Relaxed point defects in Ga3STe2 (Cmcm)

Each is one defect in a periodic cell, named by the atoms that it adds and removes. Nearby atoms may have rearranged, and its site needn't be the most stable one. Unless it was free, the lattice is the bulk crystal's, which may come from another functional.

Te in place of one Ga atom (Ga35S12Te25, charge -1), loosely relaxed in r2SCAN+rVV10:
72
Lattice="5.8569 10.1367 0 5.8569 -10.1367 0 0 0 -16.7169" pbc="T T T"
Te 7.857 -5.166 -15.494
Te 3.918 1.173 -15.169
Te 3.954 -5.623 -14.969
Te 9.905 -2.069 -14.972
Te 7.823 1.161 -15.046
Te 1.962 -2.206 -14.95
S 5.831 -2.147 -14.876
S 5.886 4.532 -14.893
S 6.062 -8.863 -14.638
Ga 6.003 -4.28 -13.906
Ga 5.764 2.402 -13.882
Ga 4.007 5.58 -13.948
Ga 7.664 -1.172 -13.826
Ga 4.09 -1.025 -13.817
Ga 7.669 5.554 -13.787
Ga 9.903 2.139 -13.731
Ga 5.96 9.295 -13.629
Te 7.204 -7.359 -12.959
Ga 5.912 -4.393 -11.469
Ga 4.027 5.457 -11.489
Ga 4.08 -1.232 -11.373
Ga 7.643 -1.226 -11.389
Ga 5.818 2.405 -11.438
Ga 7.658 5.506 -11.367
Ga 9.925 2.104 -11.288
Ga 5.838 9.15 -11.214
Ga 1.691 1.852 -10.642
S 5.873 -2.317 -10.313
S 5.827 4.481 -10.329
Te 3.96 -5.639 -10.143
Te 9.728 -2.363 -10.149
Te 1.977 -2.305 -10.07
Te 7.723 1.095 -10.083
Te 7.826 -5.646 -10.035
S 5.581 -9.194 -9.867
Te 4.055 1.037 -9.918
Te 7.788 -1.167 -6.68
Te 3.93 5.605 -6.655
Te 7.794 5.597 -6.69
Te 3.916 -1.162 -6.635
Te 1.936 2.22 -6.634
Te 9.757 2.24 -6.65
S 5.861 -4.535 -6.486
S 5.857 2.211 -6.49
S 5.86 8.979 -6.506
Ga 5.838 -9.221 -5.412
Ga 4.044 -5.554 -5.406
Ga 7.665 -5.558 -5.395
Ga 5.866 -2.46 -5.391
Ga 1.789 -2.206 -5.404
Ga 9.907 -2.18 -5.418
Ga 4.06 1.182 -5.385
Ga 7.651 1.171 -5.399
Ga 5.879 4.291 -5.416
Ga 5.863 -9.206 -2.992
Ga 4.05 -5.558 -2.974
Ga 7.669 -5.559 -2.958
Ga 5.855 -2.441 -2.966
Ga 1.811 -2.19 -2.966
Ga 9.915 -2.164 -2.985
Ga 7.656 1.172 -2.958
Ga 5.894 4.294 -3.004
Ga 4.055 1.199 -2.949
S 5.852 -4.526 -1.9
S 5.869 2.233 -1.886
S 5.864 8.996 -1.897
Te 3.973 5.619 -1.774
Te 7.802 -1.169 -1.693
Te 3.916 -1.146 -1.704
Te 1.928 2.226 -1.714
Te 9.783 2.231 -1.727
Te 7.801 5.602 -1.705

Te in place of one Ga atom (Ga35S12Te25, charge -3), loosely relaxed in r2SCAN+rVV10:
72
Lattice="5.8569 10.1367 0 5.8569 -10.1367 0 0 0 -16.7169" pbc="T T T"
Te 3.736 -5.743 -15.489
Te 7.846 -5.635 -15.35
S 5.868 -1.834 -15.378
Te 9.764 -2.208 -14.955
Te 3.876 1.181 -14.964
Te 1.979 -2.235 -14.941
Te 7.848 1.142 -14.914
S 5.859 -8.923 -14.821
S 5.865 4.573 -14.84
Ga 4.266 -1.309 -13.87
Ga 7.462 -1.307 -13.873
Ga 1.807 2.398 -13.861
Ga 3.914 5.471 -13.896
Ga 7.868 5.458 -13.859
Ga 9.922 2.408 -13.85
Ga 5.85 2.481 -13.837
Ga 5.872 9.259 -13.792
Te 5.52 -4.147 -12.986
Ga 7.534 -1.255 -11.422
Ga 4.196 -1.238 -11.426
Ga 1.79 2.325 -11.407
Ga 9.943 2.366 -11.39
Ga 5.847 2.497 -11.415
Ga 7.802 5.505 -11.4
Ga 3.976 5.551 -11.433
Ga 5.865 9.264 -11.394
Ga 5.816 -4.239 -10.583
S 5.85 4.587 -10.355
S 5.861 -8.92 -10.328
Te 1.985 -2.225 -10.226
Te 9.758 -2.202 -10.197
Te 3.903 1.207 -10.179
Te 7.818 1.159 -10.232
S 5.858 -1.985 -9.909
Te 7.917 -5.649 -9.836
Te 3.755 -5.697 -9.716
Te 7.773 -1.165 -6.633
Te 3.891 -1.143 -6.624
Te 1.913 2.198 -6.633
Te 9.759 2.195 -6.605
Te 3.901 5.611 -6.607
Te 7.753 5.597 -6.597
S 5.835 8.967 -6.496
S 5.833 -4.551 -6.401
S 5.837 2.218 -6.437
Ga 5.847 -9.252 -5.36
Ga 5.829 -2.446 -5.351
Ga 1.768 -2.18 -5.371
Ga 9.897 -2.178 -5.367
Ga 7.635 1.17 -5.351
Ga 4.009 -5.598 -5.342
Ga 7.654 -5.601 -5.343
Ga 4.025 1.191 -5.349
Ga 5.821 4.294 -5.334
Ga 5.835 -9.248 -2.951
Ga 4.008 -5.599 -2.905
Ga 7.649 -5.602 -2.899
Ga 5.829 -2.442 -2.929
Ga 1.775 -2.203 -2.946
Ga 9.894 -2.207 -2.94
Ga 4.012 1.186 -2.913
Ga 7.639 1.165 -2.916
Ga 5.818 4.289 -2.912
S 5.828 -4.536 -1.88
S 5.838 8.96 -1.853
S 5.835 2.205 -1.837
Te 3.873 -1.154 -1.678
Te 7.788 -1.175 -1.676
Te 9.764 2.183 -1.671
Te 7.748 5.601 -1.671
Te 1.894 2.186 -1.647
Te 3.9 5.606 -1.648

Te in place of one Ga atom (Ga35S12Te25, charge -2, atomic moments summing to 0.6 μB), loosely relaxed in r2SCAN+rVV10:
72
Lattice="5.8569 10.1367 0 5.8569 -10.1367 0 0 0 -16.7169" pbc="T T T"
Te 3.66 -5.755 -15.493
S 5.866 -1.884 -15.322
Te 7.758 -5.581 -15.158
Te 1.953 -2.233 -14.957
Te 9.767 -2.197 -14.968
Te 3.871 1.19 -14.976
Te 7.825 1.143 -14.941
S 5.843 -8.919 -14.817
S 5.803 4.56 -14.844
Ga 4.239 -1.295 -13.884
Ga 7.481 -1.264 -13.877
Ga 7.777 5.463 -13.889
Ga 1.798 2.325 -13.809
Ga 9.898 2.399 -13.846
Ga 5.844 2.467 -13.821
Ga 3.947 5.535 -13.816
Ga 5.863 9.264 -13.779
Te 5.643 -4.441 -13.031
Ga 7.572 -1.25 -11.417
Ga 4.183 -1.248 -11.419
Ga 1.804 2.281 -11.366
Ga 9.942 2.352 -11.39
Ga 5.866 2.48 -11.4
Ga 7.781 5.525 -11.418
Ga 4.023 5.556 -11.364
Ga 5.866 9.267 -11.375
Ga 5.95 -4.289 -10.594
S 5.853 -8.919 -10.304
S 5.897 4.567 -10.326
Te 1.979 -2.227 -10.203
Te 9.772 -2.198 -10.161
Te 3.928 1.146 -10.18
Te 7.828 1.144 -10.214
S 5.875 -2.042 -9.96
Te 8.003 -5.709 -9.795
Te 3.81 -5.645 -9.79
Te 7.772 -1.157 -6.63
Te 3.892 -1.135 -6.634
Te 1.911 2.205 -6.627
Te 9.75 2.211 -6.615
Te 3.901 5.621 -6.606
Te 7.752 5.607 -6.611
S 5.832 2.227 -6.461
S 5.825 8.982 -6.497
S 5.828 -4.532 -6.438
Ga 5.835 -9.237 -5.368
Ga 4.016 -5.577 -5.364
Ga 7.637 -5.58 -5.369
Ga 5.826 -2.442 -5.359
Ga 1.766 -2.17 -5.386
Ga 9.895 -2.171 -5.366
Ga 4.032 1.196 -5.36
Ga 7.624 1.185 -5.363
Ga 5.825 4.296 -5.35
Ga 5.826 -9.233 -2.954
Ga 1.764 -2.178 -2.956
Ga 4.014 -5.578 -2.928
Ga 7.629 -5.575 -2.932
Ga 5.821 -2.437 -2.934
Ga 9.885 -2.174 -2.936
Ga 4.026 1.196 -2.922
Ga 7.622 1.183 -2.925
Ga 5.818 4.295 -2.931
S 5.824 -4.527 -1.873
S 5.83 2.225 -1.831
S 5.832 8.981 -1.842
Te 7.773 -1.158 -1.677
Te 3.867 -1.143 -1.686
Te 1.896 2.211 -1.68
Te 9.757 2.202 -1.695
Te 3.888 5.618 -1.684
Te 7.745 5.618 -1.702

S in place of one Ga atom (Ga35S13Te24, charge +1), loosely relaxed in r2SCAN+rVV10:
72
Lattice="5.8569 10.1367 0 5.8569 -10.1367 0 0 0 -16.7169" pbc="T T T"
Te 8.091 -4.912 -15.195
Te 9.509 -2.283 -15.198
S 10.847 0.385 -15.212
Te 4.046 -5.694 -15.056
Te 1.958 -2.196 -15.015
Te 7.447 1.222 -15.021
S 5.726 -2.135 -14.849
S 5.938 4.626 -14.789
Te 3.689 1.379 -14.696
Ga 9.811 1.984 -13.891
Ga 5.91 -4.24 -13.822
Ga 7.532 -1.121 -13.78
Ga 7.83 5.576 -13.753
Ga 4.006 -1.14 -13.684
Ga 0.402 -0.573 -13.601
Ga 5.786 2.634 -13.572
Ga 4.277 5.72 -13.593
S 1.653 1.702 -13.374
Ga 5.902 -4.284 -11.405
Ga 9.955 2.151 -11.425
Ga 4.09 -1.171 -11.251
Ga 7.677 -1.166 -11.342
Ga 7.772 5.596 -11.31
Ga 5.915 2.542 -11.178
Ga 4.181 5.642 -11.192
Ga 5.906 9.2 -11.225
Ga 1.954 2.087 -11.135
S 5.884 -8.953 -10.212
Te 7.854 -5.613 -10.158
S 5.906 -2.243 -10.243
Te 4.029 -5.646 -10.129
Te 7.865 1.16 -10.061
S 5.974 4.619 -10.13
Te 1.998 -2.233 -9.989
Te 9.776 -2.158 -10
Te 4.056 1.14 -9.917
Te 7.772 -1.179 -6.679
Te 1.915 2.194 -6.673
Te 9.769 2.202 -6.66
Te 3.916 5.579 -6.664
Te 7.813 5.571 -6.686
Te 3.916 -1.176 -6.643
S 5.847 -4.556 -6.521
S 5.851 2.2 -6.531
S 5.863 8.962 -6.518
Ga 5.848 -9.248 -5.403
Ga 4.059 -5.594 -5.41
Ga 7.639 -5.594 -5.43
Ga 5.855 -2.495 -5.409
Ga 1.789 -2.226 -5.415
Ga 9.906 -2.195 -5.446
Ga 4.046 1.186 -5.423
Ga 7.639 1.166 -5.426
Ga 5.874 4.269 -5.441
Ga 5.848 -9.236 -2.977
Ga 4.057 -5.585 -2.975
Ga 7.635 -5.596 -2.997
Ga 5.835 -2.48 -2.987
Ga 1.789 -2.209 -2.98
Ga 9.905 -2.183 -3.018
Ga 4.031 1.191 -2.989
Ga 7.627 1.176 -2.994
Ga 5.885 4.267 -3.024
S 5.857 -4.547 -1.887
S 5.834 2.214 -1.896
S 5.845 8.958 -1.898
Te 7.777 -1.174 -1.754
Te 3.939 5.586 -1.823
Te 3.909 -1.15 -1.727
Te 1.92 2.212 -1.705
Te 9.751 2.205 -1.739
Te 7.791 5.579 -1.728

S in place of one Ga atom (Ga35S13Te24, charge -1), loosely relaxed in r2SCAN+rVV10:
72
Lattice="5.8569 10.1367 0 5.8569 -10.1367 0 0 0 -16.7169" pbc="T T T"
S 5.544 -9.273 -15.325
Te 3.857 1.149 -15.091
Te 7.762 1.105 -15.056
Te 4.013 -5.645 -15.002
Te 9.735 -2.422 -14.98
Te 1.964 -2.318 -15.04
S 5.877 -2.267 -14.893
S 5.883 4.492 -14.814
Te 7.89 -5.777 -14.665
Ga 5.858 9.258 -13.966
Ga 4.067 -1.114 -13.895
Ga 10.026 2.026 -13.945
Ga 7.666 -1.215 -13.815
Ga 5.786 2.336 -13.849
Ga 7.725 5.496 -13.779
Ga 5.892 -4.277 -13.726
Ga 4.188 5.508 -13.582
S 6.975 -7.402 -13.114
Ga 4.085 -1.157 -11.451
Ga 9.96 2.161 -11.496
Ga 5.934 9.285 -11.514
Ga 7.684 -1.197 -11.374
Ga 5.93 2.467 -11.418
Ga 5.922 -4.256 -11.304
Ga 7.725 5.553 -11.35
Ga 4.19 5.61 -11.168
Ga 1.861 2.424 -11.019
S 5.89 -8.957 -10.29
S 5.852 -2.153 -10.254
Te 1.967 -2.199 -10.18
S 5.981 4.498 -10.182
Te 3.995 -5.641 -10.142
Te 9.883 -2.104 -10.11
Te 7.85 1.14 -10.135
Te 3.977 1.196 -10.118
Te 7.864 -5.394 -9.857
Te 7.783 -1.171 -6.651
Te 7.784 5.597 -6.666
Te 3.904 -1.144 -6.647
Te 1.918 2.208 -6.637
Te 9.764 2.227 -6.643
Te 3.93 5.62 -6.612
S 5.841 -4.527 -6.477
S 5.847 2.219 -6.469
S 5.846 8.985 -6.458
Ga 5.834 -9.215 -5.359
Ga 4.038 -5.563 -5.394
Ga 7.642 -5.569 -5.401
Ga 5.838 -2.452 -5.38
Ga 1.792 -2.201 -5.388
Ga 9.9 -2.177 -5.366
Ga 4.042 1.19 -5.373
Ga 7.647 1.175 -5.389
Ga 5.865 4.294 -5.377
Ga 4.035 -5.571 -2.958
Ga 7.635 -5.591 -2.966
Ga 5.834 -2.461 -2.954
Ga 1.793 -2.205 -2.95
Ga 5.852 4.286 -2.955
Ga 5.835 -9.223 -2.933
Ga 9.89 -2.193 -2.933
Ga 4.029 1.19 -2.934
Ga 7.64 1.173 -2.95
S 5.847 -4.543 -1.874
S 5.845 2.216 -1.866
S 5.849 8.964 -1.863
Te 3.901 -1.156 -1.69
Te 7.772 -1.172 -1.682
Te 1.909 2.221 -1.679
Te 9.748 2.233 -1.705
Te 3.895 5.582 -1.707
Te 7.779 5.586 -1.691

S in place of one Ga atom (Ga35S13Te24, charge -3), relaxed in r2SCAN+rVV10:
72
Lattice="5.8569 10.1367 0 5.8569 -10.1367 0 0 0 -16.7169" pbc="T T T"
Te 7.783 -5.381 -15.486
S 5.627 -9.238 -15.283
Te 1.925 -2.359 -14.993
Te 3.572 1.176 -14.961
Te 7.859 1.186 -15.007
Te 4.019 -5.707 -14.901
Te 9.784 -2.315 -14.897
S 5.809 -2.19 -14.933
S 5.807 4.413 -14.888
Ga 5.722 2.216 -13.99
Ga 6.032 -4.291 -13.904
Ga 4.024 -1.115 -13.891
Ga 7.61 -1.125 -13.894
Ga 3.886 5.366 -13.89
Ga 5.856 9.294 -13.899
Ga 7.632 5.402 -13.816
Ga 5.014 -7.866 -13.612
S 7.076 -7.164 -12.826
Ga 7.569 -1.248 -11.456
Ga 5.763 2.376 -11.534
Ga 5.979 -4.425 -11.445
Ga 4.024 -1.27 -11.448
Ga 9.888 2.02 -11.392
Ga 3.927 5.391 -11.415
Ga 7.603 5.454 -11.397
Ga 5.86 9.243 -11.441
Ga 1.583 2.228 -10.807
S 5.81 -2.279 -10.307
Te 9.753 -2.297 -10.289
S 5.795 4.431 -10.321
Te 3.932 -5.675 -10.216
Te 1.893 -2.313 -10.181
Te 7.701 1.087 -10.164
Te 3.864 1.084 -10.113
S 5.682 -9.156 -9.981
Te 7.785 -5.477 -9.743
Te 7.836 -1.131 -6.659
Te 7.84 5.638 -6.666
Te 3.95 -1.126 -6.645
Te 1.978 2.253 -6.6
Te 9.797 2.253 -6.644
Te 3.985 5.645 -6.618
S 5.895 -4.493 -6.428
S 5.891 2.242 -6.438
S 5.899 9.016 -6.437
Ga 4.078 -5.543 -5.379
Ga 7.713 -5.521 -5.354
Ga 5.897 -2.404 -5.354
Ga 1.846 -2.168 -5.358
Ga 9.942 -2.148 -5.356
Ga 7.695 1.201 -5.351
Ga 5.925 4.332 -5.364
Ga 5.875 -9.175 -5.349
Ga 4.092 1.199 -5.343
Ga 4.086 -5.56 -2.951
Ga 5.913 4.343 -2.951
Ga 5.885 -9.168 -2.924
Ga 7.714 -5.537 -2.918
Ga 5.893 -2.392 -2.928
Ga 1.859 -2.162 -2.916
Ga 9.931 -2.153 -2.924
Ga 4.08 1.209 -2.903
Ga 7.693 1.202 -2.904
S 5.88 -4.494 -1.894
S 5.89 2.266 -1.856
S 5.896 9.012 -1.864
Te 1.97 2.255 -1.654
Te 3.988 5.637 -1.676
Te 7.851 5.619 -1.665
Te 3.955 -1.121 -1.622
Te 7.836 -1.133 -1.615
Te 9.801 2.26 -1.649

S in place of one Ga atom (Ga35S13Te24, charge -2, atomic moments summing to 0.6 μB), loosely relaxed in r2SCAN+rVV10:
72
Lattice="5.8569 10.1367 0 5.8569 -10.1367 0 0 0 -16.7169" pbc="T T T"
S 5.467 -9.286 -15.323
Te 7.833 -5.52 -15.221
Te 3.811 1.145 -15.171
Te 1.927 -2.324 -14.986
Te 4.038 -5.684 -14.904
Te 9.747 -2.349 -14.936
S 5.83 -2.205 -14.904
Te 7.85 1.187 -14.938
S 5.852 4.463 -14.853
Ga 4.025 -1.094 -13.886
Ga 7.629 -1.137 -13.855
Ga 5.759 2.294 -13.909
Ga 5.821 9.286 -13.905
Ga 5.99 -4.279 -13.827
Ga 3.996 5.415 -13.777
Ga 7.675 5.45 -13.778
Ga 4.943 -7.896 -13.62
S 7.239 -7.651 -13.023
Ga 5.746 2.418 -11.457
Ga 5.909 -4.332 -11.377
Ga 4.006 -1.18 -11.437
Ga 7.59 -1.222 -11.422
Ga 9.888 2.075 -11.363
Ga 7.612 5.501 -11.36
Ga 5.821 9.269 -11.44
Ga 3.979 5.454 -11.33
Ga 1.611 2.228 -10.849
S 5.786 -2.23 -10.302
S 5.821 4.468 -10.256
Te 3.919 -5.633 -10.156
Te 1.886 -2.252 -10.183
Te 9.75 -2.258 -10.207
Te 7.71 1.118 -10.148
S 5.686 -9.113 -9.998
Te 3.877 1.122 -10.037
Te 7.755 -5.49 -9.828
Te 7.829 -1.135 -6.661
Te 9.795 2.249 -6.651
Te 7.827 5.625 -6.67
Te 3.947 -1.13 -6.648
Te 1.966 2.239 -6.622
Te 3.967 5.638 -6.638
S 5.888 -4.499 -6.459
S 5.885 2.243 -6.467
S 5.886 9.01 -6.465
Ga 5.869 -9.187 -5.368
Ga 4.079 -5.545 -5.394
Ga 7.697 -5.536 -5.386
Ga 5.891 -2.418 -5.37
Ga 1.83 -2.175 -5.386
Ga 9.939 -2.159 -5.377
Ga 4.089 1.203 -5.371
Ga 7.687 1.203 -5.378
Ga 5.903 4.325 -5.384
Ga 4.085 -5.546 -2.959
Ga 5.901 4.323 -2.961
Ga 5.857 -9.189 -2.941
Ga 7.693 -5.552 -2.949
Ga 5.891 -2.417 -2.943
Ga 1.842 -2.179 -2.945
Ga 9.929 -2.149 -2.939
Ga 4.084 1.208 -2.932
Ga 7.688 1.197 -2.935
S 5.889 -4.506 -1.878
S 5.891 2.251 -1.867
S 5.896 8.999 -1.868
Te 3.944 -1.131 -1.672
Te 1.952 2.235 -1.703
Te 9.786 2.274 -1.682
Te 3.964 5.634 -1.71
Te 7.833 5.61 -1.682
Te 7.822 -1.14 -1.647

One interstitial Ga atom (Ga97S32Te64, charge +2, atomic moments summing to 0.7 μB), relaxed in r2SCAN+rVV10:
193
Lattice="-11.7137 13.5156 0 11.7137 13.5156 0 -11.7137 0 -16.7169" pbc="T T T"
Te -13.646 4.535 -14.989
Te -15.613 7.912 -14.993
Te -7.791 7.925 -14.955
Te -3.904 7.911 -15.003
Te -13.655 11.293 -15.003
Te -9.764 11.292 -14.994
Te -1.942 11.292 -15.007
Te -19.51 14.663 -15
Te -15.622 14.676 -14.993
Te -7.797 14.674 -15.009
Te -3.89 14.683 -14.998
Te -13.658 18.052 -15.009
Te -9.756 18.057 -15.011
Te -7.797 21.434 -15.013
Te -9.756 24.815 -15.004
Te -9.759 4.461 -14.844
S -17.56 11.29 -14.829
S -5.85 11.3 -14.827
S -11.711 14.674 -14.828
S 0.006 14.653 -14.816
S -17.57 18.046 -14.822
S -5.844 18.058 -14.827
S -11.708 21.435 -14.838
S -11.704 7.899 -14.747
Ga -4.039 12.341 -13.752
Ga -9.903 15.719 -13.76
Ga -5.85 15.978 -13.752
Ga -7.654 19.097 -13.753
Ga -11.707 19.358 -13.76
Ga -13.509 22.47 -13.752
Ga -9.901 22.472 -13.76
Ga -9.897 2.058 -13.67
Ga -7.617 5.576 -13.7
Ga -13.561 8.985 -13.708
Ga -9.892 8.989 -13.685
Ga -17.571 9.214 -13.748
Ga -5.801 9.243 -13.725
Ga -19.361 12.322 -13.743
Ga -15.76 12.332 -13.745
Ga -7.654 12.341 -13.744
Ga -11.714 12.601 -13.741
Ga 0.002 12.571 -13.735
Ga -13.513 15.717 -13.747
Ga -1.787 15.703 -13.727
Ga -17.57 15.967 -13.73
Ga -15.757 19.084 -13.747
Ga -4.044 19.087 -13.736
Ga -11.746 5.805 -13.649
Ga -5.859 2.458 -11.301
Ga -7.64 5.58 -11.272
Ga -4.045 5.57 -11.313
Ga -13.513 8.962 -11.274
Ga -9.904 8.966 -11.256
Ga -1.799 8.957 -11.318
Ga -5.854 9.222 -11.296
Ga -15.759 12.33 -11.312
Ga -7.656 12.338 -11.31
Ga -4.04 12.337 -11.319
Ga -11.715 12.601 -11.311
Ga 0 12.591 -11.305
Ga -13.514 15.718 -11.314
Ga -9.898 15.716 -11.325
Ga -1.793 15.711 -11.292
Ga -5.853 15.977 -11.321
Ga -7.655 19.096 -11.319
Ga -4.041 19.086 -11.303
Ga -11.712 19.357 -11.328
Ga -9.898 22.471 -11.327
Ga -5.855 22.73 -11.318
Ga -7.65 25.849 -11.308
Ga -11.718 5.838 -11.233
Ga 1.813 15.669 -11.246
S -5.839 4.533 -10.212
S -11.711 7.927 -10.19
S -5.847 11.304 -10.235
S -11.704 14.682 -10.243
S -0.009 14.654 -10.193
S -5.854 18.053 -10.238
S -11.705 21.434 -10.248
S -5.847 24.804 -10.234
Te -3.902 7.915 -10.064
Te -1.946 11.289 -10.058
Te 1.956 11.293 -10.065
Te -15.615 14.674 -10.061
Te -7.797 14.678 -10.062
Te -3.909 14.675 -10.059
Te -13.653 18.056 -10.06
Te -9.762 18.059 -10.075
Te -7.8 21.43 -10.062
Te -3.91 21.431 -10.053
Te -7.78 1.142 -10.018
Te -9.75 4.521 -10.042
Te -7.791 7.923 -10.029
Te -13.656 11.307 -10.042
Te -9.763 11.319 -10.039
Te -1.954 18.041 -10.018
Te -3.917 5.598 -6.679
Te -9.759 8.972 -6.652
Te -1.961 8.987 -6.69
Te 1.954 8.994 -6.677
Te -7.8 12.35 -6.653
Te -3.912 12.357 -6.666
Te 3.931 12.371 -6.688
Te -13.657 15.721 -6.669
Te -9.761 15.716 -6.686
Te -1.953 15.744 -6.657
Te 1.95 15.737 -6.661
Te -7.799 19.108 -6.681
Te -3.908 19.116 -6.661
Te -3.902 25.866 -6.66
Te -7.803 5.598 -6.646
Te -1.943 22.489 -6.649
S -5.849 2.225 -6.488
S -0.003 5.588 -6.529
S -5.859 8.971 -6.478
S -11.712 12.348 -6.48
S -0.012 12.38 -6.531
S -5.853 15.732 -6.493
S 0 19.113 -6.477
S -5.843 22.497 -6.508
Ga -1.811 4.555 -5.451
Ga -0.01 7.675 -5.482
Ga 1.804 11.361 -5.471
Ga -9.914 18.062 -5.46
Ga -4.052 1.176 -5.409
Ga -5.851 4.296 -5.401
Ga -7.659 7.935 -5.389
Ga -4.049 7.933 -5.412
Ga -5.849 11.05 -5.402
Ga -13.516 11.314 -5.396
Ga -9.906 11.311 -5.404
Ga -1.795 11.327 -5.43
Ga -11.705 14.428 -5.409
Ga -0.002 14.442 -5.416
Ga -7.657 14.697 -5.413
Ga -4.051 14.692 -5.408
Ga 4.06 14.703 -5.411
Ga -5.853 17.809 -5.422
Ga -1.805 18.08 -5.397
Ga 1.804 18.072 -5.401
Ga 0.007 21.189 -5.397
Ga -7.647 21.457 -5.447
Ga -4.053 21.453 -5.408
Ga -5.853 24.568 -5.414
Ga -0.036 7.712 -3.066
Ga -1.857 4.537 -3.014
Ga -7.657 7.936 -2.955
Ga -4.05 7.939 -2.978
Ga 4.089 7.944 -3.018
Ga -5.847 11.055 -2.973
Ga 5.861 11.06 -2.984
Ga -9.906 11.314 -2.97
Ga -1.794 11.342 -2.995
Ga 1.809 11.458 -3.047
Ga -11.704 14.428 -2.98
Ga -0.005 14.463 -2.987
Ga -7.66 14.699 -2.979
Ga -4.047 14.693 -2.975
Ga 4.061 14.722 -2.977
Ga 7.661 14.693 -2.975
Ga -5.808 17.789 -2.993
Ga 5.861 17.816 -2.97
Ga -9.899 18.037 -3.033
Ga -1.801 18.085 -2.964
Ga 1.805 18.078 -2.967
Ga 0.005 21.193 -2.966
Ga -4.05 21.459 -2.975
Ga -1.804 24.833 -2.963
S 0.005 5.616 -1.973
S -5.845 8.979 -1.888
S 5.854 8.981 -1.894
Te 1.95 9.059 -1.868
S -11.708 12.358 -1.89
S 0.001 12.384 -1.901
S -5.854 15.733 -1.892
S 5.867 15.742 -1.887
S 0.004 19.117 -1.883
Te -7.798 19.107 -1.767
Te -1.941 2.22 -1.728
Te -3.903 5.603 -1.712
Te -1.937 8.989 -1.737
Te -7.8 12.359 -1.724
Te -3.896 12.355 -1.719
Te 3.917 12.375 -1.729
Te 7.802 12.355 -1.713
Te -9.765 15.739 -1.715
Te -1.95 15.742 -1.718
Te 1.949 15.737 -1.717
Te -3.91 19.121 -1.712
Te 3.913 19.109 -1.71
Te -1.949 22.492 -1.715
Te 1.952 22.495 -1.709
Ga 1.609 6.758 -0.001
